Relaxed structures from a DFT study of an adlayer of MoCp on Si-terminated tetragonal MoSi2(112)

They can include metastable forms and reference structures, such as a clean host or a free molecule. Learned potentials proposed many of the starting structures, and made any amorphous part.

A slab (C30H30Mo38Si80), relaxed in rev-vdW-DF2 with the first 64 atoms held:
178
Lattice="12.8556 0 0 -0.0108 12.8556 0 0 0 27.5" pbc="T T F"
Si 0.033 0.033 6
Si 6.461 0.033 6
Si 3.244 3.247 6
Si 9.672 3.247 6
Si 0.028 6.461 6
Si 6.456 6.461 6
Si 3.239 9.675 6
Si 9.667 9.675 6
Si 4.03 0.817 6.673
Si 10.458 0.817 6.673
Si 0.814 4.031 6.673
Si 7.242 4.031 6.673
Si 4.025 7.245 6.673
Si 10.453 7.245 6.673
Si 0.808 10.459 6.673
Si 7.236 10.459 6.673
Mo 1.63 1.631 7.321
Mo 8.058 1.631 7.321
Mo 4.841 4.845 7.321
Mo 11.269 4.845 7.321
Mo 1.624 8.059 7.321
Mo 8.052 8.059 7.321
Mo 4.836 11.273 7.321
Mo 11.263 11.273 7.321
Si 5.657 2.445 7.968
Si 12.085 2.445 7.968
Si 2.44 5.659 7.968
Si 8.868 5.659 7.968
Si 5.652 8.873 7.968
Si 12.079 8.873 7.968
Si 2.435 12.087 7.968
Si 8.863 12.087 7.968
Si 0.015 0.015 8.641
Si 6.443 0.015 8.641
Si 3.226 3.229 8.641
Si 9.654 3.229 8.641
Si 0.01 6.443 8.641
Si 6.438 6.443 8.641
Si 3.221 9.657 8.641
Si 9.649 9.657 8.641
Mo 4.042 0.829 9.289
Mo 10.47 0.829 9.289
Mo 0.826 4.043 9.289
Mo 7.253 4.043 9.289
Mo 4.037 7.257 9.289
Mo 10.465 7.257 9.289
Mo 0.82 10.471 9.289
Mo 7.248 10.471 9.289
Si 1.642 1.643 9.937
Si 8.069 1.643 9.937
Si 4.853 4.857 9.937
Si 11.281 4.857 9.937
Si 1.636 8.071 9.937
Si 8.064 8.071 9.937
Si 4.847 11.285 9.937
Si 11.275 11.285 9.937
Si 5.639 2.427 10.609
Si 12.066 2.427 10.609
Si 2.422 5.641 10.609
Si 8.85 5.641 10.609
Si 5.633 8.855 10.609
Si 12.061 8.855 10.609
Si 2.417 12.069 10.609
Si 8.845 12.069 10.609
Mo 9.654 3.238 11.21
Mo 9.647 9.666 11.21
Mo 0.014 0.02 11.28
Mo 6.453 0.019 11.264
Mo 3.233 3.225 11.276
Mo 0.01 6.445 11.289
Mo 6.446 6.447 11.264
Mo 3.231 9.655 11.272
Si 10.444 0.834 11.823
Si 10.434 7.267 11.818
Si 0.828 10.47 11.84
Si 4.071 0.823 11.948
Si 0.831 4.045 11.851
Si 7.238 4.038 11.921
Si 4.064 7.254 11.942
Si 7.238 10.468 11.928
Si 1.644 1.616 12.613
Si 8.047 1.645 12.599
Si 4.854 4.85 12.635
Si 1.642 8.049 12.615
Si 8.043 8.073 12.606
Si 4.853 11.277 12.636
Si 11.248 4.826 12.671
Si 11.242 11.259 12.684
Mo 12.047 2.433 13.116
Mo 8.835 5.619 13.134
Mo 12.044 8.861 13.101
Mo 8.839 12.049 13.145
Mo 5.646 2.419 13.206
Mo 2.416 5.632 13.188
Mo 5.645 8.846 13.206
Mo 2.415 12.064 13.185
Si 0.029 0.036 13.899
Si 9.683 3.285 13.852
Si 0.039 6.485 13.93
Si 9.69 9.699 13.856
Si 3.293 3.231 14.03
Si 3.285 9.674 14.028
Si 6.524 0.07 14.109
Si 6.521 6.498 14.114
Si 10.407 0.749 14.239
Si 10.432 7.122 14.221
Si 0.814 3.902 14.292
Si 0.777 10.365 14.267
Si 3.897 0.737 14.524
Si 7.16 3.961 14.483
Si 3.894 7.182 14.5
Si 7.184 10.365 14.499
Mo 1.42 1.609 15.219
Mo 8.23 1.653 15.163
Mo 4.808 4.871 15.216
Mo 8.265 8.043 15.174
Mo 1.432 8.119 15.217
Mo 4.838 11.276 15.218
H 11.501 8.4 15.994
H 11.612 2.466 16.158
H 2.192 5.233 16.442
H 12.083 12.648 16.407
C 12.419 8.249 16.54
H 2.225 11.115 16.454
C 12.474 2.007 16.622
C 12.743 0.609 16.715
H 3.296 2.777 16.659
H 12.596 6.014 16.709
H 3.765 8.92 16.675
C 3.187 5.008 16.804
C 3.246 11.1 16.807
C 3.766 3.716 16.908
H 7.928 5.654 16.898
H 10.421 6.589 16.925
C 0.163 7.003 16.881
C 4.066 9.934 16.905
H 7.908 12.156 16.95
C 8.198 6.695 17.032
C 9.527 7.2 16.982
C 0.393 9.302 17.016
H 0.142 10.361 17.004
C 8.136 0.359 17.053
H 10.363 0.378 17.077
C 9.436 0.935 17.055
C 9.465 8.616 17.15
H 6.107 1.301 17.172
C 7.184 1.421 17.175
C 9.296 2.35 17.162
C 7.915 2.65 17.245
C 0.707 2.707 17.221
H 10.091 3.086 17.23
C 4.185 5.962 17.192
C 7.309 7.797 17.247
H 10.291 9.315 17.203
C 4.035 12.223 17.205
H 3.71 0.392 17.294
H 4.041 7.03 17.311
H 6.231 7.732 17.338
C 8.113 8.981 17.317
C 1.13 0.452 17.375
H 7.522 3.646 17.399
H 0.769 3.78 17.377
C 5.091 3.861 17.359
C 5.329 10.338 17.37
C 5.362 5.242 17.531
H 7.812 10.001 17.519
C 5.325 11.741 17.549
H 5.734 3.046 17.624
C 1.365 7.297 17.579
H 6.117 9.669 17.643
C 1.635 1.737 17.687
C 1.503 8.701 17.665
H 1.551 12.373 17.697
H 6.259 5.663 17.962
H 6.125 12.317 17.989
H 2.006 6.582 18.074
H 2.275 9.222 18.216
H 2.523 1.937 18.276

A slab (C30H30Mo38Si80), relaxed in rev-vdW-DF2 with the first 64 atoms held:
178
Lattice="12.8556 0 0 -0.0108 12.8556 0 0 0 27.5" pbc="T T F"
Si 0.033 0.033 6
Si 6.461 0.033 6
Si 3.244 3.247 6
Si 9.672 3.247 6
Si 0.028 6.461 6
Si 6.456 6.461 6
Si 3.239 9.675 6
Si 9.667 9.675 6
Si 4.03 0.817 6.673
Si 10.458 0.817 6.673
Si 0.814 4.031 6.673
Si 7.242 4.031 6.673
Si 4.025 7.245 6.673
Si 10.453 7.245 6.673
Si 0.808 10.459 6.673
Si 7.236 10.459 6.673
Mo 1.63 1.631 7.321
Mo 8.058 1.631 7.321
Mo 4.841 4.845 7.321
Mo 11.269 4.845 7.321
Mo 1.624 8.059 7.321
Mo 8.052 8.059 7.321
Mo 4.836 11.273 7.321
Mo 11.263 11.273 7.321
Si 5.657 2.445 7.968
Si 12.085 2.445 7.968
Si 2.44 5.659 7.968
Si 8.868 5.659 7.968
Si 5.652 8.873 7.968
Si 12.079 8.873 7.968
Si 2.435 12.087 7.968
Si 8.863 12.087 7.968
Si 0.015 0.015 8.641
Si 6.443 0.015 8.641
Si 3.226 3.229 8.641
Si 9.654 3.229 8.641
Si 0.01 6.443 8.641
Si 6.438 6.443 8.641
Si 3.221 9.657 8.641
Si 9.649 9.657 8.641
Mo 4.042 0.829 9.289
Mo 10.47 0.829 9.289
Mo 0.826 4.043 9.289
Mo 7.253 4.043 9.289
Mo 4.037 7.257 9.289
Mo 10.465 7.257 9.289
Mo 0.82 10.471 9.289
Mo 7.248 10.471 9.289
Si 1.642 1.643 9.937
Si 8.069 1.643 9.937
Si 4.853 4.857 9.937
Si 11.281 4.857 9.937
Si 1.636 8.071 9.937
Si 8.064 8.071 9.937
Si 4.847 11.285 9.937
Si 11.275 11.285 9.937
Si 5.639 2.427 10.609
Si 12.066 2.427 10.609
Si 2.422 5.641 10.609
Si 8.85 5.641 10.609
Si 5.633 8.855 10.609
Si 12.061 8.855 10.609
Si 2.417 12.069 10.609
Si 8.845 12.069 10.609
Mo 0.014 0.024 11.21
Mo 0.007 6.453 11.21
Mo 6.45 0.011 11.276
Mo 3.226 3.231 11.288
Mo 9.663 3.233 11.264
Mo 6.447 6.441 11.272
Mo 3.22 9.662 11.279
Mo 9.659 9.661 11.265
Si 0.795 4.053 11.819
Si 4.044 7.256 11.84
Si 0.793 10.476 11.823
Si 4.047 0.831 11.85
Si 10.454 0.825 11.921
Si 7.28 4.04 11.942
Si 10.454 7.255 11.927
Si 7.276 10.466 11.948
Si 8.07 1.637 12.637
Si 4.858 4.836 12.615
Si 11.259 4.859 12.604
Si 8.069 8.063 12.638
Si 4.849 11.258 12.613
Si 11.252 11.287 12.598
Si 1.609 1.613 12.672
Si 1.602 8.046 12.684
Mo 12.051 2.405 13.135
Mo 2.405 5.647 13.101
Mo 12.055 8.836 13.145
Mo 2.397 12.075 13.115
Mo 5.632 2.419 13.188
Mo 8.86 5.633 13.206
Mo 5.63 8.85 13.185
Mo 8.851 12.061 13.206
Si 0.044 0.071 13.851
Si 3.254 3.271 13.928
Si 0.05 6.486 13.853
Si 3.233 9.678 13.899
Si 6.509 0.018 14.032
Si 6.502 6.461 14.031
Si 9.736 3.285 14.114
Si 9.728 9.713 14.109
Si 0.792 3.909 14.222
Si 0.757 10.391 14.239
Si 4.029 0.69 14.29
Si 3.994 7.151 14.267
Si 10.376 0.749 14.483
Si 7.109 3.968 14.501
Si 10.398 7.154 14.498
Si 7.101 10.38 14.523
Mo 8.024 1.658 15.22
Mo 11.478 4.834 15.171
Mo 4.645 4.903 15.217
Mo 8.053 8.065 15.222
Mo 4.623 11.254 15.219
Mo 11.435 11.296 15.161
H 1.857 5.209 15.991
H 1.959 12.122 16.154
H 5.401 1.992 16.433
H 5.435 7.889 16.45
H 2.429 9.447 16.4
C 2.772 5.045 16.536
C 2.819 11.659 16.619
H 2.925 2.808 16.693
H 6.996 5.71 16.69
C 3.082 10.26 16.71
H 6.526 12.407 16.673
C 6.397 1.782 16.8
C 6.455 7.885 16.806
C 6.993 0.498 16.917
H 11.122 2.461 16.914
H 0.764 3.388 16.945
C 3.358 3.791 16.87
C 7.286 6.728 16.918
C 11.396 3.502 17.04
C 12.727 4.002 16.993
C 3.615 6.086 17.018
H 3.375 7.148 17.012
H 11.096 8.954 16.956
C 12.67 5.419 17.146
H 0.694 10.011 17.088
C 11.322 10.01 17.055
C 12.627 10.575 17.062
C 7.378 2.752 17.186
C 10.51 4.61 17.236
H 0.644 6.116 17.198
C 7.232 9.018 17.2
H 9.3 10.972 17.156
C 10.378 11.081 17.166
C 12.498 11.992 17.162
C 11.12 12.304 17.236
C 3.909 12.354 17.22
H 0.444 12.721 17.232
H 7.219 3.819 17.299
H 9.431 4.551 17.316
C 11.318 5.792 17.299
H 6.886 10.04 17.279
H 10.746 0.449 17.381
H 3.985 0.571 17.378
C 8.312 0.667 17.377
C 8.541 7.147 17.391
C 4.323 10.097 17.371
C 8.563 2.053 17.538
H 11.019 6.815 17.484
C 4.563 4.066 17.57
C 8.523 8.551 17.557
C 4.719 5.468 17.662
H 9.33 6.488 17.686
H 4.752 9.159 17.69
C 4.833 11.38 17.685
H 8.955 12.72 17.66
H 9.451 2.49 17.972
H 9.313 9.139 18
H 5.194 3.34 18.061
H 5.497 5.977 18.216
H 5.721 11.576 18.277

A slab (C30H30Mo38Si80), relaxed in rev-vdW-DF2 with the first 64 atoms held:
178
Lattice="12.8556 0 0 -0.0108 12.8556 0 0 0 27.5" pbc="T T F"
Si 0.033 0.033 6
Si 6.461 0.033 6
Si 3.244 3.247 6
Si 9.672 3.247 6
Si 0.028 6.461 6
Si 6.456 6.461 6
Si 3.239 9.675 6
Si 9.667 9.675 6
Si 4.03 0.817 6.673
Si 10.458 0.817 6.673
Si 0.814 4.031 6.673
Si 7.242 4.031 6.673
Si 4.025 7.245 6.673
Si 10.453 7.245 6.673
Si 0.808 10.459 6.673
Si 7.236 10.459 6.673
Mo 1.63 1.631 7.321
Mo 8.058 1.631 7.321
Mo 4.841 4.845 7.321
Mo 11.269 4.845 7.321
Mo 1.624 8.059 7.321
Mo 8.052 8.059 7.321
Mo 4.836 11.273 7.321
Mo 11.263 11.273 7.321
Si 5.657 2.445 7.968
Si 12.085 2.445 7.968
Si 2.44 5.659 7.968
Si 8.868 5.659 7.968
Si 5.652 8.873 7.968
Si 12.079 8.873 7.968
Si 2.435 12.087 7.968
Si 8.863 12.087 7.968
Si 0.015 0.015 8.641
Si 6.443 0.015 8.641
Si 3.226 3.229 8.641
Si 9.654 3.229 8.641
Si 0.01 6.443 8.641
Si 6.438 6.443 8.641
Si 3.221 9.657 8.641
Si 9.649 9.657 8.641
Mo 4.042 0.829 9.289
Mo 10.47 0.829 9.289
Mo 0.826 4.043 9.289
Mo 7.253 4.043 9.289
Mo 4.037 7.257 9.289
Mo 10.465 7.257 9.289
Mo 0.82 10.471 9.289
Mo 7.248 10.471 9.289
Si 1.642 1.643 9.937
Si 8.069 1.643 9.937
Si 4.853 4.857 9.937
Si 11.281 4.857 9.937
Si 1.636 8.071 9.937
Si 8.064 8.071 9.937
Si 4.847 11.285 9.937
Si 11.275 11.285 9.937
Si 5.639 2.427 10.609
Si 12.066 2.427 10.609
Si 2.422 5.641 10.609
Si 8.85 5.641 10.609
Si 5.633 8.855 10.609
Si 12.061 8.855 10.609
Si 2.417 12.069 10.609
Si 8.845 12.069 10.609
Mo 0.023 0.017 11.216
Mo 6.454 0.015 11.22
Mo 3.228 3.229 11.295
Mo 9.657 3.227 11.273
Mo 0.006 6.448 11.266
Mo 6.437 6.454 11.265
Mo 3.227 9.666 11.262
Mo 9.656 9.674 11.257
Si 4.05 0.805 11.825
Si 10.469 0.803 11.824
Si 7.247 4.048 11.843
Si 0.829 4.046 11.863
Si 10.457 7.287 11.926
Si 0.819 10.461 11.916
Si 7.246 10.463 11.911
Si 4.038 7.279 11.951
Si 4.828 4.87 12.62
Si 11.249 4.853 12.593
Si 1.633 8.069 12.61
Si 8.05 8.069 12.603
Si 4.851 11.268 12.613
Si 11.287 11.269 12.636
Si 1.616 1.614 12.676
Si 8.043 1.614 12.702
Mo 5.641 2.414 13.123
Mo 12.067 2.403 13.128
Mo 2.403 12.064 13.131
Mo 2.409 5.636 13.192
Mo 8.833 5.633 13.178
Mo 5.622 8.861 13.198
Mo 12.056 8.864 13.191
Mo 8.829 12.065 13.155
Si 0.081 0.039 13.859
Si 6.487 0.066 13.887
Si 9.666 3.245 13.883
Si 3.255 3.259 13.949
Si 0.013 6.494 13.975
Si 6.446 6.521 14.096
Si 3.283 9.725 14.094
Si 9.741 9.758 14.081
Si 10.431 0.732 14.247
Si 3.951 0.784 14.239
Si 0.679 4.021 14.319
Si 7.126 4.042 14.276
Si 7.136 10.427 14.437
Si 3.942 7.125 14.535
Si 10.37 7.122 14.457
Si 0.742 10.389 14.466
Mo 8.086 8.12 15.141
Mo 4.868 4.706 15.216
Mo 11.205 4.692 15.181
Mo 1.603 8.04 15.178
Mo 4.804 11.463 15.197
Mo 11.354 11.469 15.26
H 5.586 2.033 16.28
H 12.065 2.169 16.334
H 9.341 2.569 16.343
H 12.164 6.687 16.448
H 2.221 11.332 16.544
H 1.712 5.491 16.556
H 0.231 0.685 16.698
H 2.984 2.77 16.728
C 5.235 2.965 16.705
C 11.534 3.022 16.716
C 10.125 3.255 16.657
H 3.392 0.874 16.799
H 10.348 1.077 16.828
C 0.236 7.141 16.757
C 10.889 0.155 16.939
C 3.88 3.36 16.904
C 1.505 6.509 16.856
H 10.068 9.4 16.855
H 7.638 10.478 16.938
C 3.245 11.502 16.851
C 3.887 12.777 16.9
C 12.298 12.818 16.936
C 9.148 8.866 17.011
H 12.451 9.217 17.041
C 7.844 9.421 16.998
C 6.077 4.041 17.119
C 6.906 8.336 17.094
H 5.824 8.409 17.06
C 0.388 8.495 17.099
H 7.161 3.992 17.175
C 9.89 4.543 17.193
H 9.879 6.805 17.197
C 7.664 7.129 17.197
C 9.037 7.467 17.154
C 4.205 10.516 17.239
C 12.151 4.146 17.323
H 8.919 5.003 17.301
H 7.266 6.131 17.258
C 2.448 7.492 17.296
H 4.047 9.45 17.316
C 5.243 12.571 17.298
C 3.892 4.668 17.445
C 12.546 11.505 17.395
C 10.268 11.808 17.384
H 6.004 0.479 17.48
H 3.497 7.323 17.519
C 1.744 8.719 17.455
C 5.414 11.188 17.537
H 9.205 11.672 17.547
H 0.346 4.236 17.576
C 5.235 5.104 17.561
C 11.132 5.079 17.627
H 0.665 11.083 17.598
C 11.302 10.899 17.708
H 3.038 5.197 17.832
H 2.144 9.635 17.861
H 5.534 6.042 18.015
H 6.276 10.738 18.001
H 11.28 6.005 18.172
H 11.18 9.956 18.227

A slab (C30H30Mo38Si80), relaxed in rev-vdW-DF2 with the first 64 atoms held:
178
Lattice="12.8556 0 0 -0.0108 12.8556 0 0 0 27.5" pbc="T T F"
Si 0.033 0.033 6
Si 6.461 0.033 6
Si 3.244 3.247 6
Si 9.672 3.247 6
Si 0.028 6.461 6
Si 6.456 6.461 6
Si 3.239 9.675 6
Si 9.667 9.675 6
Si 4.03 0.817 6.673
Si 10.458 0.817 6.673
Si 0.814 4.031 6.673
Si 7.242 4.031 6.673
Si 4.025 7.245 6.673
Si 10.453 7.245 6.673
Si 0.808 10.459 6.673
Si 7.236 10.459 6.673
Mo 1.63 1.631 7.321
Mo 8.058 1.631 7.321
Mo 4.841 4.845 7.321
Mo 11.269 4.845 7.321
Mo 1.624 8.059 7.321
Mo 8.052 8.059 7.321
Mo 4.836 11.273 7.321
Mo 11.263 11.273 7.321
Si 5.657 2.445 7.968
Si 12.085 2.445 7.968
Si 2.44 5.659 7.968
Si 8.868 5.659 7.968
Si 5.652 8.873 7.968
Si 12.079 8.873 7.968
Si 2.435 12.087 7.968
Si 8.863 12.087 7.968
Si 0.015 0.015 8.641
Si 6.443 0.015 8.641
Si 3.226 3.229 8.641
Si 9.654 3.229 8.641
Si 0.01 6.443 8.641
Si 6.438 6.443 8.641
Si 3.221 9.657 8.641
Si 9.649 9.657 8.641
Mo 4.042 0.829 9.289
Mo 10.47 0.829 9.289
Mo 0.826 4.043 9.289
Mo 7.253 4.043 9.289
Mo 4.037 7.257 9.289
Mo 10.465 7.257 9.289
Mo 0.82 10.471 9.289
Mo 7.248 10.471 9.289
Si 1.642 1.643 9.937
Si 8.069 1.643 9.937
Si 4.853 4.857 9.937
Si 11.281 4.857 9.937
Si 1.636 8.071 9.937
Si 8.064 8.071 9.937
Si 4.847 11.285 9.937
Si 11.275 11.285 9.937
Si 5.639 2.427 10.609
Si 12.066 2.427 10.609
Si 2.422 5.641 10.609
Si 8.85 5.641 10.609
Si 5.633 8.855 10.609
Si 12.061 8.855 10.609
Si 2.417 12.069 10.609
Si 8.845 12.069 10.609
Mo 0.017 0.023 11.212
Mo 0.008 6.453 11.216
Mo 6.446 0.013 11.271
Mo 3.228 3.229 11.293
Mo 9.662 3.233 11.263
Mo 6.449 6.442 11.267
Mo 3.218 9.662 11.268
Mo 9.663 9.663 11.262
Si 0.795 4.053 11.81
Si 4.048 7.251 11.837
Si 0.793 10.471 11.818
Si 4.048 0.834 11.872
Si 10.453 0.822 11.915
Si 10.455 7.255 11.91
Si 7.278 10.463 11.949
Si 7.277 4.044 11.951
Si 8.065 1.639 12.621
Si 4.868 4.84 12.619
Si 11.264 4.857 12.624
Si 8.065 8.064 12.637
Si 4.846 11.259 12.59
Si 11.245 11.283 12.622
Si 1.611 1.613 12.665
Si 1.6 8.041 12.684
Mo 12.051 2.401 13.125
Mo 2.408 5.64 13.1
Mo 2.389 12.072 13.134
Mo 5.63 2.42 13.2
Mo 8.862 5.631 13.198
Mo 5.63 8.849 13.177
Mo 12.06 8.833 13.156
Mo 8.848 12.059 13.2
Si 0.029 0.077 13.844
Si 3.271 3.276 13.944
Si 0.075 6.47 13.888
Si 3.227 9.666 13.863
Si 6.495 0.011 14.003
Si 9.734 3.289 14.119
Si 6.494 6.474 14.076
Si 9.726 9.732 14.141
Si 0.809 3.896 14.201
Si 0.722 10.44 14.235
Si 4.013 0.677 14.342
Si 3.982 7.167 14.259
Si 10.444 7.142 14.425
Si 10.372 0.752 14.465
Si 7.114 3.969 14.525
Si 7.126 10.351 14.526
Mo 8.023 1.635 15.189
Mo 11.525 4.771 15.214
Mo 4.678 4.938 15.217
Mo 8.095 8.039 15.206
Mo 4.679 11.181 15.171
Mo 11.447 11.334 15.215
H 1.913 4.829 16.074
H 2.41 9.469 16.31
C 2.854 4.872 16.588
H 9.478 5.9 16.565
H 4.845 8.608 16.604
C 3.23 10.104 16.636
H 6.457 12.395 16.555
H 0.467 0.383 16.727
H 5.503 2.056 16.68
H 11.348 2.216 16.705
H 0.938 3.221 16.743
C 7.013 0.42 16.841
H 1.175 10.612 16.753
C 6.515 1.748 16.913
H 3.41 2.723 16.916
C 11.583 3.246 16.945
C 0.033 3.806 16.884
H 6.912 5.85 16.939
C 3.498 6.087 16.941
C 8.915 6.749 16.9
H 3.067 7.083 16.858
C 4.537 9.612 16.863
C 0.187 11.006 16.866
H 2.391 12.186 16.912
C 12.67 12.38 16.917
C 3.669 3.778 16.997
H 10.42 8.399 17.043
C 3.218 11.491 16.977
C 8.387 0.432 17.142
C 7.526 6.729 17.077
C 9.393 8.076 17.11
H 9.003 12.41 17.11
C 12.789 5.193 17.22
C 11.921 10.215 17.233
C 7.608 2.594 17.284
H 0.741 5.913 17.299
H 11.968 9.138 17.344
C 11.315 12.428 17.333
C 8.76 1.774 17.434
C 10.684 4.274 17.352
C 7.116 8.045 17.404
C 8.264 8.885 17.405
C 5.329 10.673 17.392
H 7.565 3.663 17.471
H 9.626 4.165 17.549
C 11.441 5.47 17.522
C 10.85 11.096 17.535
C 4.503 11.828 17.469
H 10.784 0.476 17.564
C 4.837 4.331 17.593
C 4.719 5.745 17.569
H 8.265 9.945 17.632
H 6.136 8.347 17.727
H 6.355 10.609 17.733
H 9.717 2.108 17.803
H 11.077 6.42 17.892
H 9.889 10.811 17.943
H 4.782 12.798 17.864
H 5.622 3.78 18.093
H 5.389 6.441 18.052

A slab (C35H35Mo39Si80), relaxed in rev-vdW-DF2 with the first 64 atoms held:
189
Lattice="12.8556 0 0 -0.0108 12.8556 0 0 0 27.5" pbc="T T F"
Si 0.033 0.033 6
Si 6.461 0.033 6
Si 3.244 3.247 6
Si 9.672 3.247 6
Si 0.028 6.461 6
Si 6.456 6.461 6
Si 3.239 9.675 6
Si 9.667 9.675 6
Si 4.03 0.817 6.673
Si 10.458 0.817 6.673
Si 0.814 4.031 6.673
Si 7.242 4.031 6.673
Si 4.025 7.245 6.673
Si 10.453 7.245 6.673
Si 0.808 10.459 6.673
Si 7.236 10.459 6.673
Mo 1.63 1.631 7.321
Mo 8.058 1.631 7.321
Mo 4.841 4.845 7.321
Mo 11.269 4.845 7.321
Mo 1.624 8.059 7.321
Mo 8.052 8.059 7.321
Mo 4.836 11.273 7.321
Mo 11.263 11.273 7.321
Si 5.657 2.445 7.968
Si 12.085 2.445 7.968
Si 2.44 5.659 7.968
Si 8.868 5.659 7.968
Si 5.652 8.873 7.968
Si 12.079 8.873 7.968
Si 2.435 12.087 7.968
Si 8.863 12.087 7.968
Si 0.015 0.015 8.641
Si 6.443 0.015 8.641
Si 3.226 3.229 8.641
Si 9.654 3.229 8.641
Si 0.01 6.443 8.641
Si 6.438 6.443 8.641
Si 3.221 9.657 8.641
Si 9.649 9.657 8.641
Mo 4.042 0.829 9.289
Mo 10.47 0.829 9.289
Mo 0.826 4.043 9.289
Mo 7.253 4.043 9.289
Mo 4.037 7.257 9.289
Mo 10.465 7.257 9.289
Mo 0.82 10.471 9.289
Mo 7.248 10.471 9.289
Si 1.642 1.643 9.937
Si 8.069 1.643 9.937
Si 4.853 4.857 9.937
Si 11.281 4.857 9.937
Si 1.636 8.071 9.937
Si 8.064 8.071 9.937
Si 4.847 11.285 9.937
Si 11.275 11.285 9.937
Si 5.639 2.427 10.609
Si 12.066 2.427 10.609
Si 2.422 5.641 10.609
Si 8.85 5.641 10.609
Si 5.633 8.855 10.609
Si 12.061 8.855 10.609
Si 2.417 12.069 10.609
Si 8.845 12.069 10.609
Mo 0.015 0.02 11.209
Mo 0.011 6.452 11.23
Mo 9.644 9.664 11.24
Mo 6.455 0.017 11.262
Mo 3.229 3.228 11.295
Mo 9.667 3.234 11.259
Mo 6.438 6.446 11.28
Mo 3.226 9.661 11.266
Si 4.06 0.816 11.843
Si 10.46 0.832 11.879
Si 0.828 4.047 11.863
Si 7.265 4.045 11.944
Si 10.443 7.275 11.896
Si 0.818 10.464 11.872
Si 7.247 10.472 11.942
Si 4.043 7.265 11.964
Si 11.25 4.843 12.54
Si 11.256 11.273 12.537
Si 8.067 1.625 12.634
Si 4.853 4.857 12.645
Si 1.622 8.057 12.589
Si 8.031 8.059 12.619
Si 4.838 11.262 12.626
Si 1.624 1.619 12.684
Mo 12.078 2.414 13.137
Mo 12.033 8.865 13.129
Mo 2.388 12.062 13.118
Mo 5.654 2.414 13.173
Mo 2.397 5.635 13.184
Mo 8.854 5.629 13.186
Mo 5.61 8.858 13.218
Mo 8.858 12.063 13.15
Si 0.05 0.012 13.838
Si 3.272 3.269 13.944
Si 12.842 6.476 13.872
Si 9.701 3.27 14.045
Si 9.722 9.746 14.002
Si 6.502 0.06 14.086
Si 6.476 6.489 14.135
Si 3.23 9.669 14.061
Si 3.955 0.765 14.258
Si 0.699 4.007 14.326
Si 10.48 0.731 14.359
Si 10.375 7.175 14.402
Si 0.743 10.36 14.354
Si 7.203 3.88 14.508
Si 7.077 10.42 14.486
Si 3.879 7.136 14.566
Mo 11.296 4.861 15.094
Mo 11.375 11.325 15.113
Mo 8.242 1.485 15.242
Mo 4.84 4.757 15.227
Mo 1.446 8.01 15.159
Mo 8.121 8.139 15.179
Mo 4.646 11.408 15.224
H 1.896 11.025 16.343
H 5.228 2.07 16.364
H 11.494 2.824 16.448
H 9.416 11.744 16.441
H 11.979 6.302 16.522
C 0.019 6.921 16.644
H 0.633 0.667 16.717
H 1.664 5.461 16.656
H 12.831 10.905 16.695
C 2.889 11.252 16.703
H 2.859 0.628 16.775
H 2.758 3.076 16.816
C 5.002 3.054 16.756
H 6.853 12.183 16.845
C 8.998 12.698 16.764
C 1.341 6.47 16.862
H 11.913 8.912 16.94
C 3.401 12.558 16.906
C 7.639 0.055 17.014
C 3.703 3.596 16.963
C 12.808 8.301 16.97
C 9.717 1.041 17.064
H 10.798 1.136 17.102
C 11.61 3.713 17.075
C 5.967 4.045 17.135
H 9.542 4.626 17.084
H 5.886 8.063 17.15
C 9.117 8.978 17.122
H 3.787 9.235 17.093
C 7.742 9.329 17.134
H 9.941 9.684 17.14
C 3.878 10.311 17.122
H 7.039 3.897 17.197
H 7.653 5.972 17.21
C 7.896 7.026 17.18
H 10.129 6.991 17.235
C 9.215 7.562 17.16
C 6.971 8.124 17.16
H 7.379 10.342 17.181
C 12.22 11.7 17.192
C 0.029 0.126 17.447
C 2.098 7.568 17.366
C 1.235 8.699 17.437
C 7.486 1.381 17.5
C 8.766 1.992 17.518
C 10.553 4.591 17.496
C 3.87 4.912 17.458
C 5.253 5.201 17.548
C 4.701 12.428 17.451
C 4.993 11.046 17.596
H 3.125 7.531 17.714
H 5.322 0.395 17.79
H 3.092 5.545 17.847
H 6.59 1.823 17.907
H 9.008 2.966 17.923
H 0.788 3.366 17.942
H 1.472 9.662 17.872
C 12.691 3.89 17.994
H 5.673 6.106 17.969
H 5.854 10.629 18.1
C 11.542 11.352 18.434
C 12.537 0.545 18.715
C 11.002 5.263 18.655
H 11.037 10.414 18.656
C 12.307 4.817 18.963
H 12.801 1.496 19.174
H 10.439 6.005 19.221
C 11.707 12.393 19.324
H 0.066 5.178 19.787
H 11.293 12.441 20.33
